Relaxed structures from a DFT study of CHCHCHC adsorbed on Si-terminated TiSi(210) (axes b < c < a)

They can include metastable forms and reference structures, such as a clean host or a free molecule. Learned potentials proposed many of the starting structures, and made any amorphous part.

A slab (C4H3Si32Ti32), relaxed in rev-vdW-DF2 with the first 36 atoms held:
71
Lattice="10.9641 0 0 -4.5495 8.8918 0 0 0 25" pbc="T T F"
Si -0.157 1.901 6
Si 4.657 3.206 6
Si -2.432 6.347 6
Si 2.382 7.652 6
Ti 2.087 3.151 6.142
Ti 6.984 4.295 6.142
Ti -0.188 7.597 6.142
Ti 4.709 8.741 6.142
Ti 1.447 0.019 6.636
Ti 6.344 1.162 6.636
Ti -0.828 4.465 6.636
Ti 4.069 5.608 6.636
Si 3.774 1.107 6.778
Si 8.588 2.413 6.778
Si 1.499 5.553 6.778
Si 6.313 6.859 6.778
Si 8.401 0.67 8.426
Si 2.251 1.975 8.426
Si 6.126 5.116 8.426
Si -0.024 6.421 8.426
Ti -0.319 1.92 8.568
Ti 4.578 3.064 8.568
Ti -2.594 6.366 8.568
Ti 2.303 7.51 8.568
Ti 7.73 3.234 9.062
Ti 1.663 4.377 9.062
Ti 5.455 7.68 9.062
Ti -0.612 8.823 9.062
Si 6.182 1.181 9.204
Si -0.907 4.322 9.204
Si 3.907 5.627 9.204
Si -3.182 8.768 9.204
Si -0.155 0.744 10.852
Si 3.72 3.885 10.852
Si -2.43 5.19 10.852
Si 1.445 8.331 10.852
Ti 2.168 1.827 11.045
Ti 5.956 5.133 11.015
Ti -0.105 6.263 11.02
Ti 8.236 0.698 11.062
Ti 5.316 1.994 11.509
Ti -0.757 3.16 11.49
Ti 3.047 6.439 11.502
Ti -3.031 7.575 11.517
Si 7.616 3.139 11.62
Si 1.512 4.344 11.62
Si 5.348 7.566 11.622
Si -0.767 8.792 11.613
Ti -0.293 0.648 13.42
Ti 3.568 3.907 13.356
Si 6.136 3.873 13.448
Ti -2.572 5.122 13.371
Ti 1.311 8.357 13.361
Si 1.275 2.747 13.524
Si -0.945 7.182 13.456
Si 3.836 8.349 13.47
Ti 2.971 0.878 13.744
Ti 7.846 1.917 13.773
Ti 0.636 5.274 13.755
Ti 5.562 6.325 13.828
Si 5.246 1.831 14.211
Si -0.982 3.252 14.158
Si 2.896 6.253 14.157
Si -3.161 7.812 14.224
C 5.506 8.309 14.817
C 7.397 6.3 15.241
H -2.797 5.561 15.553
C 5.293 7.381 15.874
C 6.233 6.351 16.069
H 4.391 7.421 16.492
H 6.044 5.576 16.817

A slab (C4H3Si32Ti32), relaxed in rev-vdW-DF2 with the first 36 atoms held:
71
Lattice="10.9641 0 0 -4.5495 8.8918 0 0 0 25" pbc="T T F"
Si -0.157 1.901 6
Si 4.657 3.206 6
Si -2.432 6.347 6
Si 2.382 7.652 6
Ti 2.087 3.151 6.142
Ti 6.984 4.295 6.142
Ti -0.188 7.597 6.142
Ti 4.709 8.741 6.142
Ti 1.447 0.019 6.636
Ti 6.344 1.162 6.636
Ti -0.828 4.465 6.636
Ti 4.069 5.608 6.636
Si 3.774 1.107 6.778
Si 8.588 2.413 6.778
Si 1.499 5.553 6.778
Si 6.313 6.859 6.778
Si 8.401 0.67 8.426
Si 2.251 1.975 8.426
Si 6.126 5.116 8.426
Si -0.024 6.421 8.426
Ti -0.319 1.92 8.568
Ti 4.578 3.064 8.568
Ti -2.594 6.366 8.568
Ti 2.303 7.51 8.568
Ti 7.73 3.234 9.062
Ti 1.663 4.377 9.062
Ti 5.455 7.68 9.062
Ti -0.612 8.823 9.062
Si 6.182 1.181 9.204
Si -0.907 4.322 9.204
Si 3.907 5.627 9.204
Si -3.182 8.768 9.204
Si -0.155 0.744 10.852
Si 3.72 3.885 10.852
Si -2.43 5.19 10.852
Si 1.445 8.331 10.852
Ti 8.231 0.687 11.015
Ti 2.17 1.817 11.019
Ti -0.106 6.273 11.045
Ti 5.961 5.144 11.062
Ti 5.322 1.993 11.502
Ti -0.756 3.129 11.516
Ti 3.042 6.44 11.509
Ti -3.031 7.606 11.49
Si 7.624 3.12 11.622
Si 1.509 4.346 11.613
Si 5.341 7.585 11.62
Si -0.763 8.79 11.62
Ti -0.295 0.676 13.371
Ti 3.587 3.91 13.361
Ti -2.568 5.094 13.421
Si 3.862 8.318 13.448
Ti 1.294 8.352 13.356
Si 1.331 2.736 13.455
Si 6.113 3.903 13.471
Si -0.999 7.192 13.524
Ti 0.697 5.323 13.744
Ti 2.911 0.827 13.755
Ti 7.839 1.878 13.829
Ti 5.572 6.362 13.772
Si 5.172 1.807 14.158
Si -0.886 3.365 14.223
Si 2.973 6.276 14.21
Si -3.256 7.697 14.157
C 7.789 3.86 14.819
C 9.677 1.851 15.24
H -0.515 1.111 15.548
C 7.577 2.932 15.877
C 8.514 1.9 16.068
H 6.676 2.973 16.496
H 8.326 1.125 16.816

A slab (C4H3Si32Ti32), relaxed in rev-vdW-DF2 with the first 36 atoms held:
71
Lattice="10.9641 0 0 -4.5495 8.8918 0 0 0 25" pbc="T T F"
Si -0.157 1.901 6
Si 4.657 3.206 6
Si -2.432 6.347 6
Si 2.382 7.652 6
Ti 2.087 3.151 6.142
Ti 6.984 4.295 6.142
Ti -0.188 7.597 6.142
Ti 4.709 8.741 6.142
Ti 1.447 0.019 6.636
Ti 6.344 1.162 6.636
Ti -0.828 4.465 6.636
Ti 4.069 5.608 6.636
Si 3.774 1.107 6.778
Si 8.588 2.413 6.778
Si 1.499 5.553 6.778
Si 6.313 6.859 6.778
Si 8.401 0.67 8.426
Si 2.251 1.975 8.426
Si 6.126 5.116 8.426
Si -0.024 6.421 8.426
Ti -0.319 1.92 8.568
Ti 4.578 3.064 8.568
Ti -2.594 6.366 8.568
Ti 2.303 7.51 8.568
Ti 7.73 3.234 9.062
Ti 1.663 4.377 9.062
Ti 5.455 7.68 9.062
Ti -0.612 8.823 9.062
Si 6.182 1.181 9.204
Si -0.907 4.322 9.204
Si 3.907 5.627 9.204
Si -3.182 8.768 9.204
Si -0.155 0.744 10.852
Si 3.72 3.885 10.852
Si -2.43 5.19 10.852
Si 1.445 8.331 10.852
Ti 8.227 0.702 11.027
Ti 2.189 1.806 11.014
Ti 5.955 5.151 11.018
Ti -0.103 6.263 11.036
Ti 5.308 1.987 11.499
Ti 3.037 6.439 11.505
Ti -3.028 7.588 11.494
Ti -0.757 3.146 11.556
Si 1.512 4.339 11.613
Si 5.328 7.591 11.602
Si -0.761 8.777 11.623
Si 7.622 3.124 11.652
Ti 3.568 3.931 13.349
Ti -0.232 0.616 13.411
Si 1.372 2.704 13.431
Si 6.073 3.916 13.394
Ti -2.564 5.026 13.438
Ti 1.295 8.373 13.363
Si -0.982 7.147 13.503
Si 3.863 8.355 13.452
Ti 5.567 6.36 13.724
Ti 2.949 0.799 13.775
Ti 0.707 5.27 13.767
Ti 7.841 1.983 13.896
Si 5.209 1.855 14.207
Si 2.969 6.294 14.197
Si -3.219 7.614 14.172
Si -0.826 3.293 14.327
C 9.808 1.537 14.983
C 8.397 3.802 15.208
H 7.97 4.813 15.455
C 8.796 1.55 15.972
C 8.072 2.764 16.119
H 8.526 0.661 16.551
H 7.293 2.895 16.875

A slab (C4H3Si32Ti32), relaxed in rev-vdW-DF2 with the first 36 atoms held:
71
Lattice="10.9641 0 0 -4.5495 8.8918 0 0 0 25" pbc="T T F"
Si -0.157 1.901 6
Si 4.657 3.206 6
Si -2.432 6.347 6
Si 2.382 7.652 6
Ti 2.087 3.151 6.142
Ti 6.984 4.295 6.142
Ti -0.188 7.597 6.142
Ti 4.709 8.741 6.142
Ti 1.447 0.019 6.636
Ti 6.344 1.162 6.636
Ti -0.828 4.465 6.636
Ti 4.069 5.608 6.636
Si 3.774 1.107 6.778
Si 8.588 2.413 6.778
Si 1.499 5.553 6.778
Si 6.313 6.859 6.778
Si 8.401 0.67 8.426
Si 2.251 1.975 8.426
Si 6.126 5.116 8.426
Si -0.024 6.421 8.426
Ti -0.319 1.92 8.568
Ti 4.578 3.064 8.568
Ti -2.594 6.366 8.568
Ti 2.303 7.51 8.568
Ti 7.73 3.234 9.062
Ti 1.663 4.377 9.062
Ti 5.455 7.68 9.062
Ti -0.612 8.823 9.062
Si 6.182 1.181 9.204
Si -0.907 4.322 9.204
Si 3.907 5.627 9.204
Si -3.182 8.768 9.204
Si -0.155 0.744 10.852
Si 3.72 3.885 10.852
Si -2.43 5.19 10.852
Si 1.445 8.331 10.852
Ti 8.23 0.7 11.03
Ti 2.166 1.82 11.018
Ti 5.953 5.137 11.02
Ti -0.094 6.258 11.016
Ti 5.311 1.998 11.507
Ti -0.76 3.144 11.491
Ti 3.046 6.439 11.514
Si 7.606 3.136 11.612
Si 1.512 4.336 11.614
Ti -3.012 7.595 11.58
Si 5.35 7.58 11.62
Si -0.759 8.802 11.625
Ti -2.487 5.045 13.344
Ti -0.246 0.579 13.439
Ti 3.567 3.908 13.352
Si -0.906 7.107 13.373
Ti 1.311 8.35 13.355
Si 1.291 2.717 13.468
Si 6.16 3.891 13.515
Si 3.834 8.349 13.462
Ti 7.835 1.887 13.733
Ti 2.873 0.759 13.842
Ti 0.657 5.224 13.772
Ti 5.557 6.376 13.798
Si -0.959 3.175 14.146
Si 5.204 1.823 14.182
Si 2.924 6.262 14.197
Si -3.129 7.375 14.353
C 5.881 7.923 14.952
C -2.471 8.627 15.617
C 10.638 0.157 15.787
C 1.005 0.505 16.127
H -1.54 8.536 16.191
H 9.805 0.652 16.294
H 1.173 1.292 16.872

A slab (C4H3Si32Ti32), relaxed in rev-vdW-DF2 with the first 36 atoms held:
71
Lattice="10.9641 0 0 -4.5495 8.8918 0 0 0 25" pbc="T T F"
Si -0.157 1.901 6
Si 4.657 3.206 6
Si -2.432 6.347 6
Si 2.382 7.652 6
Ti 2.087 3.151 6.142
Ti 6.984 4.295 6.142
Ti -0.188 7.597 6.142
Ti 4.709 8.741 6.142
Ti 1.447 0.019 6.636
Ti 6.344 1.162 6.636
Ti -0.828 4.465 6.636
Ti 4.069 5.608 6.636
Si 3.774 1.107 6.778
Si 8.588 2.413 6.778
Si 1.499 5.553 6.778
Si 6.313 6.859 6.778
Si 8.401 0.67 8.426
Si 2.251 1.975 8.426
Si 6.126 5.116 8.426
Si -0.024 6.421 8.426
Ti -0.319 1.92 8.568
Ti 4.578 3.064 8.568
Ti -2.594 6.366 8.568
Ti 2.303 7.51 8.568
Ti 7.73 3.234 9.062
Ti 1.663 4.377 9.062
Ti 5.455 7.68 9.062
Ti -0.612 8.823 9.062
Si 6.182 1.181 9.204
Si -0.907 4.322 9.204
Si 3.907 5.627 9.204
Si -3.182 8.768 9.204
Si -0.155 0.744 10.852
Si 3.72 3.885 10.852
Si -2.43 5.19 10.852
Si 1.445 8.331 10.852
Ti 8.233 0.704 11.025
Ti 2.166 1.826 11.016
Ti 5.958 5.134 11.044
Ti -0.111 6.278 11.034
Ti 5.322 1.999 11.505
Ti -0.75 3.141 11.516
Ti 3.047 6.443 11.509
Si 7.622 3.123 11.646
Si 1.511 4.367 11.601
Ti -3.016 7.606 11.571
Si 5.351 7.58 11.605
Si -0.761 8.807 11.647
Ti 3.599 3.943 13.346
Ti -0.222 0.645 13.383
Si 1.328 2.776 13.405
Ti -2.492 5.041 13.352
Si -0.951 7.129 13.439
Si 3.868 8.329 13.413
Ti 1.307 8.353 13.353
Si 6.172 3.899 13.533
Ti 5.548 6.327 13.738
Ti 0.703 5.278 13.774
Ti 2.821 0.777 13.876
Ti 7.915 1.899 13.888
Si 5.191 1.819 14.181
Si 2.967 6.29 14.208
Si -0.874 3.285 14.262
Si -3.202 7.429 14.316
C 9.608 1.605 15.027
C 10.531 0.717 15.626
C 1.014 0.895 15.645
C -2.613 8.681 15.599
H 1.362 1.875 16.02
H 5.608 8.692 16.104
H -1.817 8.532 16.34
